Relaxed point defects in HfTaN2 (Pbcm)

Each is one defect in a periodic cell, named by the atoms that it adds and removes. Nearby atoms may have rearranged, and its site needn't be the most stable one. Unless it was free, the lattice is the bulk crystal's, which may come from another functional.

One interstitial O atom (Hf16N32OTa16), relaxed in r2SCAN with the lattice free:
65
Lattice="-6.1355 5.2982 5.5161 -6.1411 -5.2991 5.5109 6.1501 -5.2927 5.527" pbc="T T T"
N -2.346 -1.321 2.777
N 0.797 -1.319 2.784
Ta -2.335 -3.093 4.15
Hf 0.773 -3.074 4.158
Ta -3.815 -0.458 4.152
Hf -0.791 -0.429 4.16
N -3.822 -3.965 5.518
N -0.829 -3.951 5.531
N 2.34 -3.966 5.53
N -5.34 -1.313 5.516
N -2.33 -1.327 5.542
N -3.78 1.326 5.54
N -5.317 3.992 5.529
N 0.794 -1.325 5.552
Hf -5.371 -4.868 6.909
Ta -2.343 -4.869 6.861
Hf 0.792 -4.869 6.89
Ta 3.818 -4.836 6.916
Hf -6.938 -2.207 6.899
Ta -3.851 -2.163 6.868
Ta 2.345 -2.175 6.887
Hf -5.379 0.446 6.903
Ta -2.351 0.481 6.891
Hf -6.939 3.089 6.894
Ta -3.827 3.115 6.917
Hf -0.793 -2.222 6.987
N -0.868 -4.222 8.165
N -2.55 -1.189 8.183
N 1.037 -1.226 8.223
N -2.352 -6.635 8.273
N 0.815 -6.617 8.281
N -6.959 -3.966 8.28
N -3.829 -3.983 8.273
N 2.364 -3.969 8.283
N -8.463 -1.311 8.272
N -5.353 -1.306 8.279
N -6.959 1.34 8.288
N -3.825 1.345 8.287
O -0.791 -2.221 9.171
Ta -2.414 -3.181 9.637
Ta -2.343 -8.383 9.657
Hf 0.793 -8.359 9.662
Ta -3.828 -5.765 9.666
Hf -0.789 -5.73 9.674
Ta -8.441 -3.091 9.653
Hf -5.373 -3.072 9.657
Hf 0.914 -3.082 9.671
Ta -9.939 -0.428 9.655
Hf -6.929 -0.42 9.666
Ta -3.828 -0.445 9.673
Hf -0.786 -0.319 9.67
N -2.338 -6.615 11.038
N -6.956 -3.967 11.044
N -3.819 -3.97 11.048
N -0.822 -3.966 11.041
N -8.486 -1.329 11.031
N -5.326 -1.324 11.042
N -2.349 -1.313 11.044
N -0.81 -9.231 11.065
Hf -5.332 -4.844 12.411
Ta -2.307 -4.83 12.43
Hf -6.931 -2.218 12.412
Ta -3.81 -2.168 12.433
N -6.952 -3.943 13.795
N -3.78 -3.948 13.799
